Relaxed structures from a DFT study of these cases:
- an N dangling bond (backed by three Ga) with O in place of the N near the interface of SiO2 on the polar faces of GaN
- an N dangling bond (backed by three Ga) near the interface of SiO2 on the polar faces of GaN

They can include metastable forms and reference structures, such as a clean host or a free molecule. Learned potentials proposed many of the starting structures, and made any amorphous part.

A periodic cell (Ga79H5N74O74Si33), relaxed in HSE06:
265
Lattice="11.4786 0 0 -0.4415 11.4701 0 0.483 -0.349 25.1699" pbc="T T T"
N 2.275 8.863 0.446
N 8.466 7.233 0.513
N 4.593 11.12 0.614
N 9.38 4.196 0.708
N 3.22 5.747 0.726
N 0.111 6.511 0.722
N 5.405 8.025 0.696
N 6.247 4.893 0.752
N 1.878 0.469 0.856
N 10.321 1.193 0.912
N 7.198 1.934 0.905
N 1.006 3.488 0.858
N 7.739 10.352 0.856
N 4.107 2.73 0.97
O 10.716 9.567 1.015
Ga 4.062 9.359 1.224
Ga 8.013 5.447 1.267
Ga 1.877 7.074 1.274
Ga 10.248 7.751 1.271
Ga 7.192 8.557 1.334
Ga 1.025 10.105 1.325
Ga 6.763 0.118 1.385
Ga 3.716 0.891 1.355
Ga 8.979 2.44 1.439
Ga 2.763 4.007 1.441
Ga 11.119 4.76 1.367
Ga 4.995 6.214 1.377
Ga 0.564 1.722 1.507
Ga 5.878 3.195 1.528
Ga 9.457 10.904 1.492
N 4.086 9.325 3.223
N 6.749 0.127 3.345
N 3.676 0.899 3.334
N 11.143 4.733 3.323
N 8.054 5.504 3.256
N 4.982 6.265 3.316
N 1.893 7.056 3.254
N 10.242 7.775 3.256
N 7.185 8.543 3.284
N 1.026 10.082 3.288
N 0.581 1.688 3.425
N 8.95 2.446 3.39
N 5.865 3.199 3.44
N 2.764 3.987 3.373
N 9.413 10.858 3.418
Ga 0.116 6.53 3.911
Ga 8.499 7.266 3.943
Ga 5.409 8.058 3.925
Ga 2.345 8.824 3.935
Ga 10.739 9.549 3.931
Ga 1.91 0.387 3.969
Ga 10.286 1.178 4.026
Ga 7.188 1.907 4.008
Ga 4.081 2.687 4.003
Ga 0.996 3.484 3.999
Ga 9.371 4.249 3.962
Ga 6.311 5.005 3.98
Ga 3.212 5.779 3.95
Ga 7.634 10.323 3.971
Ga 4.541 11.087 3.959
N 1.892 0.386 5.92
N 7.171 1.919 5.943
N 0.994 3.467 5.929
N 9.367 4.249 5.912
N 6.301 5.006 5.926
N 3.225 5.767 5.895
N 0.123 6.526 5.88
N 8.5 7.28 5.903
N 5.421 8.054 5.896
N 2.347 8.831 5.895
N 10.744 9.56 5.892
N 7.632 10.326 5.926
N 4.542 11.093 5.923
N 10.283 1.167 5.971
N 4.074 2.697 5.952
Ga 8.936 2.456 6.534
Ga 11.143 4.735 6.529
Ga 1.903 7.041 6.504
Ga 10.267 7.796 6.533
Ga 9.413 10.82 6.539
Ga 6.753 0.131 6.564
Ga 3.649 0.896 6.553
Ga 0.592 1.676 6.564
Ga 5.855 3.22 6.552
Ga 2.747 3.998 6.554
Ga 8.049 5.512 6.591
Ga 4.98 6.275 6.569
Ga 7.184 8.55 6.568
Ga 4.109 9.314 6.572
Ga 1.01 10.083 6.568
N 1.925 7.044 8.431
N 6.762 0.137 8.52
N 3.64 0.9 8.504
N 0.604 1.667 8.519
N 8.918 2.453 8.461
N 5.841 3.228 8.498
N 2.715 4.009 8.493
N 11.137 4.714 8.472
N 4.986 6.271 8.532
N 10.259 7.798 8.487
N 7.194 8.555 8.532
N 4.124 9.314 8.546
N 1.012 10.091 8.545
N 9.432 10.808 8.49
N 8.029 5.508 8.553
Ga 10.265 1.171 9.006
Ga 0.155 6.519 8.995
Ga 7.161 1.947 9.124
Ga 4.047 2.727 9.056
Ga 9.369 4.22 9.123
Ga 2.329 8.795 9.135
Ga 4.544 11.132 9.119
Ga 1.904 0.394 9.22
Ga 0.973 3.459 9.18
Ga 6.261 4.983 9.236
Ga 3.211 5.771 9.172
Ga 8.508 7.283 9.193
Ga 5.458 8.024 9.201
Ga 10.745 9.542 9.201
Ga 7.671 10.34 9.16
N 10.23 1.183 10.882
N 3.984 2.758 10.94
N 0.217 6.52 10.86
N 7.121 1.956 11.071
N 9.352 4.205 11.06
N 3.223 5.765 11.095
N 2.369 8.8 11.083
N 7.738 10.368 11.107
N 4.531 11.15 11.101
N 0.893 3.429 11.201
N 6.213 4.955 11.248
N 8.505 7.27 11.171
N 5.481 8.051 11.219
N 10.788 9.485 11.242
N 1.926 0.405 11.277
Ga 4.124 9.339 11.46
Ga 11.099 4.842 11.596
Ga 6.796 0.16 11.689
Ga 3.744 1.047 11.725
Ga 0.431 1.572 11.688
Ga 8.919 2.414 11.651
Ga 5.715 3.118 11.716
Ga 10.344 7.595 11.659
Ga 9.536 10.908 11.666
Ga 2.712 3.998 11.78
Ga 8.016 5.449 11.764
Ga 1.889 6.999 11.773
Ga 7.267 8.622 11.877
Ga 1.093 10.033 11.915
Ga 4.909 6.267 11.953
O 10.623 6.041 13.048
O 10.959 0.333 13.168
O 4.873 2.056 13.2
H 2.72 3.93 13.31
H 1.669 6.938 13.287
O 6.645 -0.149 13.431
O 8.95 1.998 13.414
O 8.185 5.304 13.552
O 7.395 8.956 13.667
O 1.484 9.769 13.658
O 4.784 6.379 13.778
Si 9.827 0.933 14.236
Si 9.602 5.577 14.238
Si 7.072 10.373 14.388
O 8.499 11.13 14.725
Si 4.949 2.423 14.805
O 6.053 3.628 14.882
O 3.151 8.066 14.919
Si 2.382 9.485 14.948
O 10.141 4.252 14.963
O 3.547 10.624 14.976
Si 3.925 6.663 15.115
O 3.501 2.911 15.328
O 2.813 5.477 15.312
O 9.615 6.821 15.272
O 10.585 1.681 15.45
O 5.412 1.195 15.733
O 0.976 3.5 15.685
O 6.109 10.254 15.7
Si 10.889 3.202 15.93
Si 2.486 4.02 15.928
O 7.371 5.824 16.033
Si 4.739 11.076 15.979
Si 6.774 4.3 16.169
O 1.52 9.556 16.298
Si 8.517 6.928 16.439
O 4.785 6.764 16.528
O 7.899 3.282 16.708
O 8.184 8.503 16.668
O 10.493 9.85 16.858
O 5.624 4.43 17.306
O 10.344 3.335 17.466
O 2.619 4.116 17.512
Si 0.486 9.577 17.509
Si 9.016 9.633 17.494
O 4.252 10.8 17.495
O 8.108 10.957 17.687
Si 5.272 5.923 17.849
O 9.115 6.449 17.862
Si 8.818 3.189 18.047
O 0.531 8.156 18.306
O 0.899 10.785 18.524
O 6.604 6.416 18.681
O 8.572 1.806 18.823
Si 2.752 4.857 18.919
O 4.066 5.812 18.911
Si 4.886 -0.193 19.029
Si 8.013 0.304 18.995
O 9.376 9.187 19.014
O 8.358 4.348 19.091
Si 8.136 5.956 19.057
O 6.427 0.257 19.16
O 1.465 5.792 19.215
O 4.001 1.142 19.289
Si 0.993 7.29 19.599
O 2.918 3.642 19.949
O 4.029 10.033 20.009
Si 1.194 -0.146 20.05
O 1.647 1.393 20.266
Si 3.128 2.085 20.285
O 2.265 8.038 20.251
O 8.158 11.075 20.34
O 8.601 6.612 20.448
Si 9.436 10.096 20.359
O 10.699 11.091 20.481
O 11.228 7.125 20.646
Si 2.868 9.369 20.942
O 1.685 10.463 21.041
Si 9.767 7.357 21.291
O 9.479 8.942 21.471
O 3.943 2.176 21.675
O 5.364 0.047 22.344
O 3.23 8.942 22.474
Si 4.825 1.474 22.811
O 9.646 6.755 22.815
O 5.722 8.958 23.412
O 4.93 4.499 23.506
O 1.132 7.634 23.496
O 9.794 2.236 23.632
O 6.024 2.252 23.581
O 8.363 4.409 23.645
O 11.057 4.604 23.553
O 2.332 5.038 23.582
O 1.128 1.202 23.747
O 6.978 6.569 23.673
O 7.787 -0.249 23.846
O 4.273 6.922 23.819
O 8.303 8.647 23.824
Si 2.266 8.708 23.779
Ga 5.606 10.696 23.784
O 9.913 10.66 23.845
Ga 0.768 5.901 23.928
Si 8.53 7.069 23.939
O 1.628 10.202 23.889
O 3.701 1.017 23.959
Ga 6.603 4.011 23.968
Ga 10.864 0.89 24.101
Si 9.793 3.773 24.054
Si 3.78 5.393 24.099
Si 5.736 7.563 24.095
Si 2.307 0.276 24.265
Si 8.459 10.17 24.256
H 1.5 3.08 25.006
H 7.653 1.549 25.051
H 4.674 2.4 25.126

A periodic cell (Ga79H5N74O74Si33, charge +1, net moment 1 μB), relaxed in HSE06:
265
Lattice="11.4786 0 0 -0.4415 11.4701 0 0.483 -0.349 25.1699" pbc="T T T"
N 2.278 8.861 0.448
N 8.469 7.232 0.515
N 4.597 11.121 0.614
N 9.385 4.198 0.709
N 3.224 5.747 0.729
N 0.115 6.511 0.726
N 5.407 8.027 0.698
N 6.251 4.894 0.753
N 1.883 0.47 0.855
N 10.326 1.194 0.911
N 7.202 1.935 0.905
N 1.01 3.49 0.858
N 7.743 10.352 0.857
N 4.111 2.732 0.97
O 10.721 9.569 1.016
Ga 4.066 9.36 1.223
Ga 8.017 5.447 1.266
Ga 1.881 7.074 1.274
Ga 10.251 7.752 1.269
Ga 7.195 8.558 1.333
Ga 1.029 10.107 1.323
Ga 6.768 0.121 1.382
Ga 3.721 0.893 1.353
Ga 8.983 2.442 1.436
Ga 2.766 4.008 1.442
Ga 11.123 4.761 1.368
Ga 4.999 6.215 1.377
Ga 0.568 1.724 1.504
Ga 5.882 3.196 1.526
Ga 9.462 10.905 1.489
N 4.092 9.329 3.225
N 6.755 0.131 3.345
N 3.681 0.904 3.334
N 11.149 4.738 3.325
N 8.06 5.508 3.258
N 4.987 6.268 3.318
N 1.898 7.059 3.257
N 10.247 7.778 3.257
N 7.19 8.546 3.284
N 1.032 10.086 3.288
N 0.586 1.693 3.424
N 8.956 2.451 3.39
N 5.87 3.203 3.44
N 2.769 3.991 3.375
N 9.418 10.862 3.418
Ga 3.217 5.784 3.947
Ga 0.121 6.534 3.907
Ga 8.505 7.27 3.939
Ga 5.414 8.062 3.92
Ga 2.35 8.828 3.931
Ga 10.744 9.552 3.925
Ga 1.915 0.392 3.962
Ga 10.291 1.183 4.02
Ga 7.195 1.911 4.002
Ga 4.087 2.692 3.998
Ga 1.001 3.489 3.995
Ga 9.376 4.253 3.959
Ga 6.317 5.008 3.975
Ga 7.639 10.327 3.965
Ga 4.547 11.092 3.953
N 1.898 0.394 5.918
N 7.179 1.926 5.941
N 0.999 3.475 5.93
N 9.375 4.256 5.914
N 6.308 5.012 5.926
N 3.231 5.775 5.898
N 0.131 6.532 5.884
N 8.508 7.285 5.904
N 5.429 8.06 5.897
N 2.354 8.837 5.898
N 10.749 9.566 5.892
N 7.639 10.332 5.923
N 4.55 11.1 5.922
N 10.289 1.174 5.97
N 4.081 2.705 5.952
Ga 3.655 0.904 6.542
Ga 8.943 2.463 6.528
Ga 5.864 3.226 6.544
Ga 2.754 4.005 6.544
Ga 11.15 4.743 6.525
Ga 1.909 7.048 6.5
Ga 10.274 7.802 6.526
Ga 9.418 10.829 6.53
Ga 6.762 0.139 6.553
Ga 0.597 1.684 6.554
Ga 8.057 5.518 6.583
Ga 4.988 6.28 6.559
Ga 7.193 8.557 6.559
Ga 4.117 9.322 6.56
Ga 1.015 10.092 6.555
N 1.933 7.056 8.439
N 6.774 0.147 8.514
N 3.648 0.911 8.499
N 0.61 1.679 8.517
N 8.926 2.463 8.461
N 5.852 3.236 8.498
N 2.722 4.02 8.492
N 11.146 4.727 8.477
N 4.993 6.277 8.532
N 10.27 7.805 8.491
N 7.206 8.564 8.53
N 4.135 9.324 8.547
N 1.017 10.103 8.541
N 9.437 10.819 8.487
N 8.038 5.515 8.554
Ga 10.272 1.182 8.998
Ga 4.057 2.738 9.042
Ga 0.162 6.529 8.992
Ga 7.172 1.954 9.117
Ga 9.378 4.227 9.119
Ga 2.338 8.815 9.113
Ga 4.557 11.148 9.1
Ga 1.91 0.407 9.201
Ga 0.98 3.469 9.171
Ga 6.273 4.99 9.222
Ga 3.22 5.777 9.156
Ga 8.518 7.289 9.183
Ga 5.471 8.031 9.18
Ga 10.748 9.556 9.182
Ga 7.678 10.35 9.152
N 10.238 1.196 10.879
N 3.994 2.772 10.93
N 0.226 6.533 10.876
N 7.13 1.962 11.073
N 9.366 4.214 11.063
N 3.231 5.773 11.102
N 2.38 8.839 11.084
N 7.746 10.376 11.107
N 4.546 11.169 11.085
N 0.904 3.441 11.201
N 8.52 7.274 11.169
N 5.491 8.058 11.211
N 10.792 9.501 11.234
N 1.933 0.421 11.274
N 6.222 4.965 11.252
Ga 4.151 9.363 11.424
Ga 8.927 2.422 11.65
Ga 11.109 4.845 11.604
Ga 6.805 0.167 11.694
Ga 3.752 1.058 11.698
Ga 0.437 1.589 11.681
Ga 5.724 3.123 11.698
Ga 1.903 7.029 11.721
Ga 10.348 7.619 11.651
Ga 9.54 10.923 11.655
Ga 2.719 3.994 11.773
Ga 8.03 5.454 11.757
Ga 4.927 6.284 11.917
Ga 7.282 8.626 11.864
Ga 1.083 10.063 11.881
O 10.675 6.034 13.079
O 10.972 0.346 13.167
O 4.862 2.031 13.187
H 2.751 3.924 13.304
O 8.939 1.984 13.411
O 6.19 11.268 13.429
O 8.208 5.299 13.547
O 7.405 8.917 13.663
O 1.423 9.776 13.666
O 4.754 6.452 13.773
H 2.252 7.492 14.028
Si 9.825 0.923 14.228
Si 9.621 5.566 14.242
Si 7.089 10.337 14.376
O 8.511 11.102 14.697
Si 4.931 2.368 14.792
O 2.798 7.858 14.791
O 6.012 3.597 14.888
O 10.142 4.238 14.974
Si 2.282 9.528 14.964
O 3.633 10.38 14.979
Si 3.929 6.536 15.127
O 3.476 2.816 15.345
O 2.831 5.365 15.28
O 9.61 6.806 15.283
O 10.548 1.659 15.47
O 5.37 1.107 15.687
O 0.953 3.441 15.712
O 6.156 10.211 15.712
Si 2.468 3.921 15.95
Si 10.854 3.176 15.95
O 7.319 5.845 16.006
Si 4.774 10.995 15.99
Si 6.737 4.314 16.155
O 1.525 9.555 16.347
Si 8.493 6.923 16.431
O 4.689 6.833 16.531
O 7.849 3.305 16.724
O 8.179 8.5 16.67
O 10.488 9.836 16.843
O 5.549 4.484 17.251
O 10.299 3.331 17.478
O 2.609 4.105 17.517
Si 9.01 9.634 17.493
O 4.241 10.754 17.489
Si 0.451 9.566 17.551
O 8.106 10.96 17.68
Si 5.228 5.954 17.856
O 9.073 6.425 17.852
Si 8.772 3.196 18.062
O 0.517 8.13 18.301
O 0.866 10.775 18.548
O 6.565 6.435 18.664
O 8.525 1.808 18.823
Si 2.725 4.845 18.932
O 4.021 5.831 18.904
Si 4.867 -0.219 19.029
Si 7.995 0.296 18.992
O 9.394 9.204 19.009
O 6.407 0.228 19.14
O 8.3 4.351 19.105
Si 8.098 5.96 19.061
O 1.433 5.769 19.218
O 3.981 1.119 19.27
Si 0.967 7.27 19.61
O 2.923 3.628 19.947
O 4.006 10.009 20.002
Si 1.178 -0.148 20.081
O 2.24 8.022 20.249
O 1.646 1.387 20.279
Si 3.132 2.069 20.287
O 8.14 11.07 20.334
O 8.564 6.63 20.439
Si 9.425 10.102 20.369
O 10.682 11.103 20.508
O 11.195 7.113 20.639
Si 2.852 9.349 20.95
O 1.671 10.446 21.05
Si 9.739 7.355 21.294
O 9.46 8.94 21.469
O 3.965 2.165 21.659
O 5.365 0.038 22.344
O 3.227 8.92 22.471
Si 4.836 1.47 22.811
O 9.627 6.746 22.808
O 5.718 8.955 23.41
O 4.929 4.492 23.509
O 1.128 7.634 23.5
O 6.036 2.249 23.575
O 9.799 2.237 23.631
O 8.366 4.411 23.647
O 11.056 4.61 23.55
O 2.334 5.036 23.582
O 1.131 1.196 23.741
O 6.973 6.565 23.676
O 7.791 -0.252 23.844
O 4.272 6.918 23.822
O 8.303 8.643 23.827
Si 2.268 8.701 23.785
Ga 5.61 10.693 23.786
O 9.916 10.658 23.843
Ga 0.772 5.899 23.933
Si 8.524 7.064 23.945
O 1.646 10.202 23.887
O 3.704 1.027 23.954
Ga 6.606 4.01 23.968
Ga 10.867 0.89 24.1
Si 9.797 3.774 24.053
Si 3.782 5.389 24.102
Si 5.734 7.562 24.098
Si 2.314 0.278 24.264
Si 8.463 10.168 24.256
H 1.505 3.085 25.006
H 7.657 1.551 25.05
H 4.673 2.403 25.126

A periodic cell (Ga79H5N74O74Si33, charge +2), relaxed in HSE06:
265
Lattice="11.4786 0 0 -0.4415 11.4701 0 0.483 -0.349 25.1699" pbc="T T T"
N 2.286 8.863 0.438
N 8.48 7.233 0.508
N 4.605 11.125 0.605
N 9.395 4.201 0.705
N 6.26 4.899 0.747
N 3.232 5.752 0.725
N 0.124 6.515 0.723
N 5.417 8.03 0.689
N 1.893 0.475 0.846
N 10.334 1.198 0.904
N 7.211 1.939 0.896
N 1.02 3.495 0.854
N 7.751 10.355 0.851
N 4.12 2.737 0.964
O 10.731 9.572 1.016
Ga 4.074 9.363 1.207
Ga 3.731 0.898 1.339
Ga 8.026 5.45 1.255
Ga 1.89 7.078 1.264
Ga 10.26 7.755 1.258
Ga 7.205 8.56 1.318
Ga 1.04 10.111 1.309
Ga 6.776 0.124 1.368
Ga 8.992 2.445 1.425
Ga 2.776 4.013 1.434
Ga 11.131 4.765 1.36
Ga 5.008 6.219 1.365
Ga 0.576 1.728 1.491
Ga 5.892 3.2 1.514
Ga 9.47 10.91 1.477
N 4.099 9.333 3.218
N 6.764 0.137 3.336
N 3.689 0.91 3.326
N 11.157 4.743 3.324
N 8.068 5.512 3.252
N 4.995 6.273 3.313
N 1.906 7.064 3.256
N 10.257 7.782 3.254
N 7.2 8.551 3.275
N 1.042 10.091 3.282
N 0.594 1.698 3.416
N 8.964 2.456 3.384
N 5.879 3.207 3.432
N 2.777 3.997 3.373
N 9.427 10.868 3.411
Ga 1.924 0.399 3.946
Ga 9.383 4.257 3.947
Ga 3.225 5.79 3.937
Ga 0.13 6.539 3.897
Ga 8.512 7.274 3.925
Ga 5.424 8.067 3.901
Ga 2.359 8.833 3.919
Ga 10.751 9.558 3.907
Ga 7.648 10.332 3.949
Ga 4.556 11.098 3.935
Ga 10.299 1.188 4.007
Ga 7.203 1.916 3.989
Ga 4.097 2.697 3.983
Ga 1.009 3.492 3.983
Ga 6.327 5.012 3.96
N 1.906 0.403 5.909
N 7.187 1.933 5.935
N 4.091 2.71 5.945
N 1.006 3.48 5.924
N 9.382 4.261 5.91
N 6.318 5.016 5.918
N 3.237 5.782 5.901
N 0.14 6.538 5.889
N 8.514 7.289 5.898
N 5.439 8.066 5.887
N 2.361 8.842 5.901
N 10.755 9.573 5.883
N 7.646 10.338 5.914
N 4.558 11.109 5.911
N 10.297 1.181 5.964
Ga 6.771 0.146 6.537
Ga 3.663 0.91 6.525
Ga 0.603 1.689 6.541
Ga 8.95 2.468 6.517
Ga 5.873 3.232 6.532
Ga 2.761 4.003 6.523
Ga 11.155 4.744 6.51
Ga 5.003 6.287 6.535
Ga 1.915 7.053 6.492
Ga 10.277 7.811 6.505
Ga 7.202 8.565 6.542
Ga 4.132 9.332 6.533
Ga 1.017 10.104 6.53
Ga 9.424 10.837 6.514
Ga 8.065 5.522 6.571
N 6.783 0.156 8.505
N 3.653 0.916 8.491
N 0.617 1.688 8.514
N 8.934 2.469 8.456
N 5.859 3.245 8.496
N 2.729 4.016 8.482
N 11.15 4.729 8.474
N 5.011 6.285 8.521
N 1.937 7.062 8.468
N 10.27 7.815 8.481
N 7.212 8.572 8.521
N 4.152 9.338 8.53
N 1.018 10.12 8.529
N 9.445 10.827 8.479
N 8.045 5.52 8.552
Ga 10.278 1.187 8.989
Ga 4.067 2.737 9.031
Ga 0.136 6.529 8.954
Ga 2.359 8.861 9.046
Ga 7.179 1.96 9.106
Ga 9.38 4.229 9.113
Ga 3.256 5.756 9.098
Ga 7.685 10.358 9.138
Ga 4.569 11.161 9.083
Ga 1.917 0.42 9.188
Ga 0.986 3.473 9.161
Ga 6.284 4.996 9.217
Ga 8.518 7.296 9.169
Ga 5.481 8.043 9.162
Ga 10.75 9.565 9.167
N 10.246 1.202 10.874
N 3.994 2.783 10.923
N 0.205 6.54 10.873
N 7.133 1.972 11.066
N 9.368 4.221 11.062
N 3.244 5.775 11.095
N 2.395 8.859 11.062
N 7.752 10.383 11.096
N 4.548 11.18 11.071
N 0.911 3.451 11.205
N 8.52 7.277 11.16
N 5.496 8.069 11.197
N 10.799 9.499 11.228
N 1.941 0.421 11.285
N 6.211 4.983 11.271
Ga 1.931 7.06 11.301
Ga 4.175 9.383 11.427
Ga 8.93 2.424 11.645
Ga 11.103 4.837 11.62
Ga 9.541 10.928 11.649
Ga 6.813 0.176 11.687
Ga 3.762 1.065 11.694
Ga 0.441 1.591 11.674
Ga 5.728 3.13 11.695
Ga 10.329 7.636 11.661
Ga 2.722 3.985 11.774
Ga 8.032 5.461 11.757
Ga 4.934 6.321 11.926
Ga 7.29 8.637 11.852
Ga 1.075 10.072 11.881
O 10.698 6.05 13.087
O 10.968 0.318 13.164
O 4.872 2.032 13.173
H 2.786 3.987 13.304
O 8.936 1.965 13.399
O 6.168 11.228 13.408
O 8.226 5.316 13.542
O 1.482 9.586 13.611
O 4.577 6.66 13.747
O 7.417 8.899 13.651
Si 9.817 0.905 14.223
Si 9.636 5.568 14.249
Si 7.078 10.315 14.365
O 8.489 11.095 14.691
Si 4.938 2.352 14.784
O 6.01 3.586 14.899
O 10.162 4.227 14.957
Si 2.253 9.532 14.985
O 3.625 10.342 14.952
Si 3.903 6.534 15.176
O 3.476 2.795 15.322
O 2.824 5.341 15.296
O 9.623 6.792 15.306
O 2.693 7.835 15.269
O 10.55 1.642 15.455
O 5.367 1.077 15.656
O 0.96 3.418 15.71
O 6.135 10.174 15.692
Si 10.858 3.156 15.943
H 2.004 7.489 15.859
Si 2.474 3.882 15.959
O 7.35 5.781 16.024
Si 4.763 10.97 15.976
Si 6.761 4.255 16.184
O 1.403 9.741 16.295
O 4.752 6.722 16.541
Si 8.499 6.883 16.457
O 7.877 3.233 16.715
O 8.142 8.448 16.695
O 10.404 9.852 16.833
O 5.597 4.397 17.306
O 10.316 3.304 17.472
O 2.636 4.062 17.521
Si 0.372 9.638 17.541
Si 8.944 9.61 17.51
O 4.218 10.757 17.473
O 8.006 10.909 17.692
Si 5.26 5.87 17.893
O 9.097 6.393 17.872
Si 8.794 3.144 18.064
O 0.547 8.16 18.212
O 0.768 10.816 18.567
O 6.589 6.378 18.689
O 8.554 1.757 18.825
Si 2.71 4.829 18.93
O 4.033 5.777 18.92
Si 4.82 -0.189 19.014
Si 7.944 0.276 19.004
O 9.387 9.207 19.017
O 6.354 0.283 19.139
O 8.322 4.303 19.101
O 1.429 5.798 19.123
Si 8.124 5.911 19.079
O 3.91 1.136 19.236
Si 0.964 7.293 19.546
O 2.834 3.63 19.972
O 3.964 10.042 19.988
Si 1.116 -0.143 20.119
O 2.244 8.025 20.19
O 1.612 1.376 20.34
Si 3.091 2.071 20.298
O 8.072 11.028 20.34
Si 9.383 10.096 20.386
O 8.586 6.583 20.453
O 11.196 7.147 20.579
O 10.619 11.12 20.55
Si 2.825 9.347 20.927
O 1.609 10.405 21.041
Si 9.752 7.347 21.286
O 9.436 8.923 21.47
O 3.979 2.17 21.634
O 5.362 0.043 22.337
O 3.216 8.903 22.437
Si 4.844 1.48 22.798
O 9.658 6.75 22.807
O 5.718 8.959 23.4
O 4.936 4.493 23.506
O 11.071 4.604 23.547
O 1.126 7.639 23.496
O 9.797 2.238 23.63
O 6.048 2.256 23.558
O 8.379 4.425 23.647
O 2.342 5.042 23.577
O 1.135 1.196 23.734
O 6.984 6.567 23.663
O 7.8 -0.253 23.836
O 4.281 6.922 23.815
O 8.309 8.64 23.828
Si 2.275 8.701 23.769
Ga 5.619 10.697 23.771
O 9.925 10.655 23.84
O 3.708 1.049 23.943
Ga 0.779 5.902 23.927
Si 8.539 7.06 23.934
O 1.674 10.209 23.874
Si 9.807 3.776 24.049
Ga 6.617 4.016 23.956
Ga 10.871 0.891 24.089
Si 3.79 5.393 24.095
Si 5.745 7.564 24.085
Si 8.471 10.166 24.249
Si 2.325 0.287 24.253
H 7.668 1.558 25.041
H 1.514 3.093 25.002
H 4.678 2.411 25.119
